Relaxed structures: amorphous Ca45Mg23Zr20Zn12

A learned potential made each cell by melting and quenching, and DFT then relaxed it at 0 K.

A cell of the glass, with its volume free (45 Ca, 23 Mg, 12 Zn and 20 Zr atoms), relaxed in r2SCAN:
100
Lattice="14.4748 0 0 0 14.4748 0 0 0 14.4748" pbc="T T T"
Mg 5.454 5.914 0.185
Zn 0.691 13.654 0.365
Zr 10.303 0.22 0.641
Zr 12.892 1.256 0.636
Ca 10.599 10.925 0.657
Mg 7.782 3.556 0.802
Ca 11.396 6.438 0.787
Ca 4.724 2.489 1.087
Mg 0.6 7.054 1.242
Ca 8.119 8.267 1.24
Ca 7.133 12.315 1.189
Zn 7.651 0.871 1.274
Mg 1.458 1.648 1.303
Ca 1.119 10.655 1.283
Zn 3.289 6.343 1.787
Ca 13.737 4.024 2.012
Ca 4.614 9.244 2.088
Ca 3.432 13.486 2.247
Ca 12.956 12.849 2.411
Zn 11.754 1.03 3.241
Ca 9.969 3.358 3.191
Ca 6.246 5.321 3.217
Ca 12.673 8.927 3.195
Ca 2.533 4.028 3.784
Mg 9.693 6.818 3.868
Ca 6.452 1.595 4.025
Ca 9.227 14.064 4.086
Ca 0.012 1.066 4.277
Ca 1.92 7.777 4.251
Ca 9.255 10.351 4.477
Ca 5.617 11.833 5.113
Ca 12.881 5.61 5.159
Ca 1.368 11.551 5.213
Ca 6.447 7.989 5.321
Ca 3.22 0.505 5.852
Ca 12.088 12.534 5.901
Mg 13.316 9.111 6.415
Zn 6.083 0.002 6.532
Ca 8.716 4.662 6.48
Ca 11.496 1.708 6.63
Ca 5.142 3.805 6.566
Ca 10.276 7.79 7.029
Zr 8.359 13.014 7.388
Ca 0.895 3.083 7.454
Zr 7.554 10.18 7.537
Mg 0.133 14.332 7.512
Mg 7.812 1.677 7.58
Ca 3.716 9.556 7.714
Ca 1.06 7.006 7.786
Mg 10.59 10.794 8.159
Zr 5.66 12.412 8.564
Zr 2.809 12.902 8.592
Ca 14.265 11.257 8.707
Zr 4.733 1.087 8.77
Ca 6.278 6.772 8.847
Ca 12.194 5.051 8.861
Ca 3.339 4.56 9.444
Mg 10.51 13.776 9.54
Mg 12.784 8.345 9.574
Mg 9.833 2.202 9.681
Mg 9.073 5.099 9.755
Zn 6.099 9.673 9.793
Zr 8.174 11.565 10.004
Zr 1.807 0.52 10.098
Mg 13.265 2.25 10.066
Zr 6.632 3.154 10.266
Zr 7.457 0.112 10.4
Zn 3.707 7.687 10.385
Ca 9.187 8.408 10.37
Mg 1.314 9.098 10.498
Mg 13.377 13.84 10.472
Mg 3.861 10.657 10.87
Zr 4.417 13.689 11.047
Zn 1.266 3.169 11.142
Ca 0.508 6.076 11.273
Ca 11.443 11.066 11.357
Zr 3.99 2.222 11.618
Zn 10.842 3.79 11.585
Mg 4.966 5.563 11.814
Mg 11.521 6.448 11.811
Ca 1.19 12.093 12.159
Zr 11.428 1.029 12.289
Zr 6.524 12.044 12.294
Zr 8.612 2.103 12.591
Ca 6.242 8.677 12.577
Zr 0.232 1.181 12.76
Zr 9.057 13.438 12.82
Ca 8.454 5.621 12.897
Zn 8.713 10.452 12.859
Mg 13.244 3.836 12.969
Zn 6.135 3.475 13.064
Zr 6.243 0.395 13.308
Zn 10.137 8.424 13.291
Ca 13.409 8.917 13.31
Ca 2.872 8.178 13.43
Zr 12.689 13.279 13.5
Mg 3.036 0.163 13.596
Ca 2.203 4.343 13.926
Mg 4.058 11.576 13.942
Mg 10.716 3.307 14.424

A cell of the glass, with its volume free (45 Ca, 23 Mg, 12 Zn and 20 Zr atoms), relaxed in r2SCAN:
100
Lattice="14.5121 0 0 0 14.5121 0 0 0 14.5121" pbc="T T T"
Ca 14.133 10.638 0.026
Ca 12.104 2.419 0.181
Mg 14.417 5.112 0.249
Zn 0.844 7.778 0.466
Ca 0.786 14.147 0.477
Ca 6.679 5.331 0.966
Zn 5.392 7.988 1.206
Ca 10.758 5.598 1.509
Ca 3.077 6.112 1.575
Ca 11.337 9.552 1.668
Ca 11.547 13.627 1.733
Ca 8.303 2.265 2.086
Ca 1.568 2.866 2.051
Ca 8.176 8.387 2.349
Mg 2.62 12.192 2.348
Ca 7.82 12.5 2.313
Zn 13.51 1.325 2.668
Zn 13.312 4.061 2.741
Mg 5.074 10.264 2.663
Mg 3.939 0.397 2.775
Ca 13.663 6.946 2.878
Mg 14.038 11.879 3.174
Ca 1.763 9.268 3.36
Mg 11.262 2.703 3.81
Zr 1.037 0.013 4.049
Ca 4.795 3.408 4.126
Mg 9.59 0.16 4.244
Ca 5.081 7.224 4.262
Zn 10.821 7.628 4.288
Mg 6.554 0.618 4.436
Mg 5.024 12.615 4.464
Ca 8.687 5.306 4.686
Ca 10.65 11.431 4.736
Mg 13.055 9.285 4.921
Zr 14.35 2.653 5.041
Ca 1.58 5.712 5.061
Zr 12.534 0.13 5.246
Ca 7.383 9.896 5.419
Zr 12.182 5.305 5.45
Zn 8.93 2.445 5.596
Zr 2.149 12.371 5.646
Zr 3.357 0.626 5.912
Mg 4.131 9.936 5.865
Zr 13.754 12.233 6.129
Mg 7.966 13.087 6.176
Zr 1.143 9.821 6.673
Zr 11.985 2.563 6.847
Zr 0.457 0.421 7.048
Zr 13.915 7.318 7.11
Zn 14.291 4.432 7.208
Mg 9.939 0.519 7.28
Ca 5.796 5.344 7.296
Ca 6.45 1.691 7.45
Ca 10.015 7.852 7.483
Mg 2.896 7.42 7.628
Zn 10.391 12.335 7.575
Ca 2.719 3.485 7.734
Ca 5.145 12.742 7.711
Zr 12.616 10.424 7.918
Ca 9.191 3.972 8.352
Mg 8.212 10.938 8.436
Zr 0.769 12.259 8.625
Zr 12.539 13.74 8.574
Mg 12.124 5.2 8.697
Ca 5.867 8.605 8.672
Mg 3.249 10.573 8.819
Mg 14.2 2.482 9.21
Zr 0.609 9.079 9.307
Ca 3.113 0.425 9.75
Ca 0.955 5.749 9.769
Zn 4.26 6.119 9.899
Zr 12.386 8.258 9.928
Ca 8.616 13.845 9.914
Mg 7.498 6.142 10.063
Zr 10.819 11.118 10.138
Zn 0.101 14.402 10.407
Ca 11.304 1.994 10.526
Zn 10.162 6.535 10.63
Ca 5.564 3.463 10.833
Mg 8.714 8.918 10.867
Mg 3.162 8.51 10.992
Zr 13.548 10.853 11.019
Ca 5.94 11.254 11.263
Ca 2.039 12.016 11.824
Ca 12.558 5.431 12.099
Ca 0.817 2.344 12.337
Zr 0.111 8.287 12.275
Zr 11.573 8.858 12.416
Ca 12.351 13.611 12.382
Ca 8.903 4.315 12.596
Ca 5.888 7.384 12.576
Ca 2.683 5.636 12.748
Ca 9.502 11.389 13.333
Ca 8.343 0.535 13.376
Mg 9.094 7.62 13.707
Ca 3.221 9.559 14.293
Ca 4.643 2.353 14.386
Zn 12.852 7.479 14.443
Mg 6.671 10.08 14.417
Ca 4.898 13.046 14.51

A cell of the glass, with its volume free (45 Ca, 23 Mg, 12 Zn and 20 Zr atoms), relaxed in r2SCAN:
100
Lattice="14.496 0 0 0 14.496 0 0 0 14.496" pbc="T T T"
Ca 13.59 10.393 0.039
Zn 8.471 4.528 0.411
Zr 11.459 4.62 0.694
Zn 10.882 11.724 0.676
Ca 0.442 5.063 0.813
Ca 4.894 9.751 0.757
Mg 7.867 11.661 0.922
Ca 4.772 13.877 0.977
Zr 9.977 14.338 1.174
Mg 7.527 1.588 1.291
Zr 12.595 1.91 1.312
Zr 6.741 6.849 1.287
Zr 10.269 9.171 1.397
Mg 12.666 7.343 2.008
Ca 1.791 8.209 2.03
Ca 2.372 2.38 2.071
Zr 4.195 5.631 2.515
Ca 0.986 13.392 2.512
Zr 6.904 4.134 2.64
Zr 12.125 13.39 2.588
Zn 5.237 1.921 2.74
Zr 10.085 2.733 2.713
Zr 9.506 6.222 2.763
Mg 7.493 13.86 3.114
Zn 5.032 8.316 3.203
Zr 7.96 8.945 3.253
Zr 12.444 4.594 3.423
Zr 9.676 11.486 3.43
Ca 13.332 10.554 3.537
Mg 6.088 11.311 3.705
Mg 1.36 4.883 4.051
Mg 12.787 1.552 4.251
Zr 10.827 8.592 4.321
Zr 6.512 6.168 4.423
Mg 10.028 0.038 4.505
Ca 2.96 10.631 4.724
Mg 7.413 1.872 4.765
Zn 8.704 4.449 4.811
Ca 4.517 14.232 4.762
Mg 3.335 7.221 5.007
Zn 13.555 13.393 4.973
Ca 4.398 3.579 5.35
Ca 14.333 7.507 5.359
Zn 11.092 5.876 5.534
Ca 1.159 1.316 5.738
Mg 10.695 3.106 5.831
Mg 5.931 9.013 5.756
Zr 11.14 11.931 5.785
Zr 8.6 7.305 5.85
Zr 8.001 12.6 5.92
Zr 8.94 9.971 6.301
Ca 13.678 4.179 6.598
Zn 5.055 6.513 7.043
Mg 2.273 5.486 7.143
Ca 14.389 11.339 7.219
Zn 6.115 14.246 7.227
Ca 12.223 0.35 7.298
Ca 8.772 1.118 7.588
Ca 7.466 4.556 7.565
Ca 11.545 8.271 7.653
Ca 5.567 11.319 8.11
Ca 2.814 8.606 8.289
Ca 2.929 13.973 8.335
Mg 5.277 2.051 8.397
Mg 2.275 2.958 8.697
Ca 7.079 8.053 8.716
Ca 10.11 11.836 8.891
Ca 10.901 4.56 9.006
Mg 13.844 2.467 9.395
Ca 0.063 6.077 9.71
Ca 4.521 5.309 9.919
Ca 7.213 13.733 9.982
Ca 13.871 13.641 10.237
Zn 1.47 1.226 10.648
Zn 7.555 10.558 10.571
Ca 13.113 10.011 10.801
Ca 10.599 0.998 10.878
Ca 9.665 8.081 10.977
Ca 2.307 11.559 11.017
Ca 7.492 2.973 11.115
Ca 4.343 0.91 11.515
Ca 5.134 8.667 11.553
Ca 2.125 3.956 12.224
Mg 10.053 4.721 12.255
Ca 13.111 3.032 12.539
Mg 7.07 6.101 12.506
Ca 5.701 11.954 12.532
Ca 9.61 11.976 12.461
Ca 1.665 8.154 12.587
Ca 12.653 6.949 12.932
Mg 7.733 0.129 13.286
Zn 10.987 9.516 13.291
Ca 1.418 0.297 13.519
Mg 7.809 9.204 13.611
Ca 12.548 13.785 13.672
Mg 4.098 6.426 14.03
Zr 9.991 2.299 14.136
Mg 9.549 6.903 14.153
Ca 5.36 3.442 14.285
Mg 2.266 11.483 14.338

A cell of the glass, with its volume free (45 Ca, 23 Mg, 12 Zn and 20 Zr atoms), relaxed in r2SCAN:
100
Lattice="14.4884 0 0 0 14.4884 0 0 0 14.4884" pbc="T T T"
Ca 0.667 5.231 0.026
Ca 1.474 9.971 0.143
Mg 0.338 14.035 0.191
Ca 4.916 5.144 0.292
Zr 3.066 1.35 0.528
Ca 9.054 2.876 0.545
Ca 8.178 6.208 1.138
Ca 11.927 4.775 1.628
Zr 7.241 10.121 1.74
Zr 9.083 12.209 1.75
Zr 0.67 2.286 1.827
Zr 4.473 10.601 1.84
Zr 5.326 13.874 1.784
Ca 10.393 8.874 1.96
Zr 5.826 2.384 2.106
Zr 2.416 12.818 2.057
Zn 5.748 7.852 2.221
Ca 11.736 14.393 2.283
Zr 8.225 0.411 2.567
Ca 2.87 7.206 2.616
Mg 3.097 3.86 2.67
Ca 13.733 8.307 2.709
Mg 14.111 11.758 2.72
Zn 0.192 14.402 3.121
Zn 11.494 11.401 3.36
Zr 3.064 0.93 3.61
Mg 0.243 5.018 3.6
Mg 5.649 5.429 3.552
Zr 2.165 10.313 3.778
Mg 12.97 2.475 3.852
Zr 7.826 3.258 3.91
Zr 6.943 12.188 3.911
Zn 9.121 10.462 4.054
Zn 10.193 1.865 4.231
Zr 4.216 12.48 4.375
Zr 6.191 0.635 4.509
Mg 5.128 9.367 4.532
Ca 7.956 7.587 4.582
Mg 9.701 13.26 4.729
Ca 10.749 5.003 5.103
Zn 14.157 10.463 5.106
Mg 12.911 13.068 5.244
Zr 4.965 2.995 5.315
Zr 1.547 12.839 5.329
Zr 2.131 3.324 5.509
Zr 0.419 0.94 5.681
Mg 3.755 5.984 5.932
Ca 11.425 9.378 5.851
Ca 0.755 7.694 6.045
Mg 13.729 3.96 6.379
Zr 3.378 0.662 6.624
Mg 11.851 1.507 6.552
Ca 8.532 1.254 6.842
Ca 7.861 10.587 6.874
Mg 6.04 13.28 7.004
Ca 6.991 4.617 7.269
Mg 5.805 7.844 7.322
Ca 3.6 10.659 7.308
Zn 1.339 5.172 7.703
Ca 10.888 12.752 7.755
Ca 14.217 11.049 8.124
Mg 3.694 3.765 8.21
Ca 9.196 7.157 8.194
Mg 1.049 2.327 8.264
Mg 10.384 3.921 8.28
Zn 13.378 0.022 8.366
Mg 1.521 13.821 8.533
Mg 5.696 1.551 8.616
Ca 12.9 6.342 8.669
Zn 12.966 3.124 8.91
Ca 3.015 7.267 9.121
Mg 11.004 1.197 9.613
Ca 10.946 9.667 10.046
Ca 4.562 13.11 9.998
Ca 8.143 13.313 10.043
Ca 6.765 9.52 10.142
Ca 8.234 2.7 10.734
Mg 14.034 1.377 10.825
Ca 0.955 4.599 10.838
Ca 2.966 1.52 11
Ca 5.166 4.991 11.087
Ca 0.104 8.692 11.131
Ca 11.949 13.053 11.167
Ca 3.441 10.123 11.505
Ca 11.688 4.169 11.564
Ca 0.833 12.678 11.624
Ca 8.704 6.52 11.82
Mg 2.756 6.988 12.673
Ca 5.881 1.467 13.245
Zn 2.997 3.63 13.213
Zn 7.251 4.331 13.2
Ca 9.175 10.2 13.192
Zn 0.871 2.187 13.32
Ca 12.086 7.509 13.397
Ca 6.28 12.114 13.48
Ca 9.355 14.186 13.505
Mg 3.312 13.063 13.622
Ca 5.767 8.371 13.672
Ca 12.539 1.65 13.837
Ca 12.407 11.433 14.419

A cell of the glass, with its volume free (45 Ca, 23 Mg, 12 Zn and 20 Zr atoms), relaxed in r2SCAN:
100
Lattice="14.5133 0 0 0 14.5133 0 0 0 14.5133" pbc="T T T"
Zr 10.271 13.519 0.081
Zr 3.586 8.144 0.178
Zr 12.756 11.658 0.433
Ca 3.346 4.647 0.529
Zr 6.857 6.727 0.841
Mg 0.669 6.644 0.889
Ca 9.173 2.512 1.133
Zn 6.311 4.039 1.312
Mg 11.602 8.804 1.376
Ca 1.623 1.329 1.59
Zr 9.679 6.219 1.578
Zr 8.439 9.203 1.555
Mg 0.269 9.603 1.695
Zn 2.794 10.484 1.872
Zn 3.576 13.036 1.882
Ca 5.538 1.031 2.048
Zr 10.139 11.507 2.029
Ca 12.668 3.971 2.118
Zr 5.46 9.153 2.192
Mg 6.376 12.263 2.229
Ca 12.41 14.15 2.71
Mg 8.746 14.099 2.888
Mg 4.901 6.121 3.094
Mg 0.851 12.416 3.081
Mg 2.528 8.105 3.329
Zr 7.86 4.497 3.576
Zr 7.661 7.413 3.722
Ca 13.436 7.401 3.722
Mg 12.744 10.784 3.671
Ca 1.544 4.683 3.782
Zn 7.619 1.794 4.056
Mg 10.316 8.938 4.224
Mg 2.882 0.054 4.349
Mg 7.609 10.621 4.345
Mg 10.545 5.718 4.4
Ca 3.866 11.497 4.552
Zn 0.836 10.009 4.821
Ca 10.521 2.147 4.85
Ca 4.705 2.89 5.071
Mg 10.397 12.543 5.146
Ca 14.447 1.494 5.443
Zn 6.293 5.609 5.504
Zn 3.757 5.74 5.586
Ca 5.129 8.477 5.752
Ca 6.768 13.925 5.841
Ca 13.002 4.856 6.437
Ca 13.892 12.454 6.387
Ca 1.505 7.44 6.501
Zn 6.185 11.155 6.824
Ca 7.648 2.984 6.903
Ca 8.768 6.586 7.019
Ca 12.722 8.891 7.018
Ca 9.165 10.128 7.243
Ca 2.089 3.918 7.48
Ca 2.969 0.148 7.906
Ca 2.496 10.669 7.858
Ca 5.292 5.782 8.298
Ca 10.608 14.415 8.264
Zn 4.869 2.705 8.493
Zn 5.044 12.302 8.816
Ca 10.693 3.981 9.019
Mg 7.817 12.306 9.051
Ca 5.921 9.338 9.249
Mg 2.791 7.455 9.539
Ca 13.868 2.282 9.652
Ca 14.187 6.078 9.921
Ca 11.632 11.02 9.993
Ca 6.074 0.41 10.212
Ca 10.683 7.562 10.223
Ca 14.27 13.239 10.263
Ca 7.301 3.859 10.368
Mg 0.551 9.439 10.483
Ca 3.255 4.238 10.727
Mg 7.525 7.038 10.916
Ca 2.98 12.131 11.095
Zr 8.583 10.09 11.35
Mg 9.159 12.966 11.666
Zr 6.125 11.745 11.754
Ca 10.001 1.55 11.875
Zr 3.905 9.052 11.856
Ca 2.306 1.127 11.959
Zn 13.731 11.103 12.389
Zn 11.894 12.937 12.366
Zr 2.048 6.792 12.515
Zr 5.106 6.346 12.687
Ca 11.293 4.886 12.932
Ca 13.114 8.121 13.139
Ca 5.537 2.711 13.214
Ca 0.254 4.029 13.206
Zr 6.48 9.005 13.292
Mg 8.072 4.854 13.401
Mg 1.407 9.763 13.448
Zr 9.231 7.729 13.47
Zr 10.546 10.576 13.543
Mg 7.477 0.09 13.649
Ca 13.101 0.824 13.656
Mg 4.619 13.945 13.723
Zr 7.84 11.627 14.14
Ca 1.325 12.749 14.294
Zr 4.596 11.049 14.35

A cell of the glass, with its volume free (45 Ca, 23 Mg, 12 Zn and 20 Zr atoms), relaxed in r2SCAN:
100
Lattice="14.4763 0 0 0 14.4763 0 0 0 14.4763" pbc="T T T"
Ca 4.72 4.817 0.143
Ca 12.915 4.598 0.405
Ca 5.053 12.193 0.392
Mg 13.414 1.021 0.503
Ca 8.261 2.703 0.673
Mg 11.154 10.636 0.663
Mg 1.366 6.032 1.222
Zn 11.123 2.343 1.521
Ca 1.729 2.543 1.516
Ca 2.493 9.393 1.574
Ca 8.094 10.463 1.821
Ca 13.078 8.135 1.948
Zn 9.933 8.12 2.484
Mg 7.035 14.112 2.467
Ca 6.849 6.8 2.65
Ca 14.102 11.756 2.607
Ca 11.113 13.787 2.553
Ca 10.473 5.159 3.168
Ca 5.658 2.895 3.264
Ca 3.558 14.18 3.344
Ca 3.478 5.87 3.613
Mg 12.822 2.198 3.663
Mg 10.899 10.518 3.765
Ca 5.034 10.716 3.982
Ca 9.262 1.864 4.084
Ca 14.244 5.08 4.201
Mg 0.379 0.246 4.579
Zr 2.456 2.715 5.043
Ca 1.155 8.578 5.235
Ca 8.375 8.719 5.301
Mg 1.993 12.02 5.349
Ca 8.447 12.646 5.259
Ca 11.887 7.953 5.559
Ca 7.952 4.836 5.894
Ca 5.713 0.804 6.247
Ca 13.067 11.41 6.165
Mg 11.45 3.955 6.29
Zr 4.773 4.061 6.329
Ca 4.859 7.765 6.419
Ca 11.995 0.441 6.597
Zr 2.047 5.154 6.651
Zn 10.17 10.638 6.768
Zr 2.422 0.306 6.942
Zr 0.125 2.788 6.978
Ca 5.103 11.778 7.583
Zn 0.112 13.618 7.62
Ca 8.876 1.741 7.659
Zr 13.739 5.952 7.729
Zn 13.98 8.684 7.8
Mg 10.242 6.478 7.96
Zr 2.906 2.708 8.288
Mg 7.116 6.29 8.531
Ca 1.445 10.85 8.482
Mg 1.947 7.517 8.566
Zr 4.18 5.462 8.777
Ca 8.049 9.371 8.839
Mg 6.243 3.266 8.967
Ca 9.166 12.818 8.961
Zr 12.535 4.131 9.251
Ca 11.612 9.733 9.28
Mg 12.585 13.062 9.373
Zr 0.168 1.321 9.525
Mg 9.181 4.18 9.695
Zr 1.163 4.316 9.705
Ca 4.526 0.315 9.862
Zn 12.061 6.861 9.95
Ca 4.745 8.67 10.052
Zr 11.454 1.658 10.221
Mg 1.567 13.276 10.474
Zr 0.044 8.501 10.721
Mg 9.416 7.03 10.88
Zn 14.064 11.286 11.047
Mg 3.898 3.495 11.238
Ca 7.934 1.271 11.308
Mg 2.609 6.621 11.421
Zn 10.499 13.905 11.422
Ca 6.283 11.949 11.465
Ca 6.447 5.612 11.616
Zr 13.823 5.81 11.731
Zr 11.25 4.423 11.921
Zr 13.452 14.216 12.041
Zr 13.594 2.665 12.143
Mg 11.498 11.561 12.091
Zr 1.86 1.328 12.152
Ca 2.534 10.432 12.281
Zn 3.599 13.461 12.372
Zn 8.721 3.852 12.503
Mg 8.867 9.903 12.478
Ca 11.845 8.206 12.823
Zr 10.951 1.58 13.215
Mg 1.676 4.38 13.154
Zr 0.669 7.895 13.526
Mg 13.94 10.698 13.75
Ca 5.912 8.698 13.833
Ca 4.907 1.206 13.917
Zn 3.309 7.32 13.954
Ca 8.985 13.228 13.997
Ca 9.16 6.404 14.327
Zn 12.415 13.004 14.361
Ca 1.44 13.357 14.471
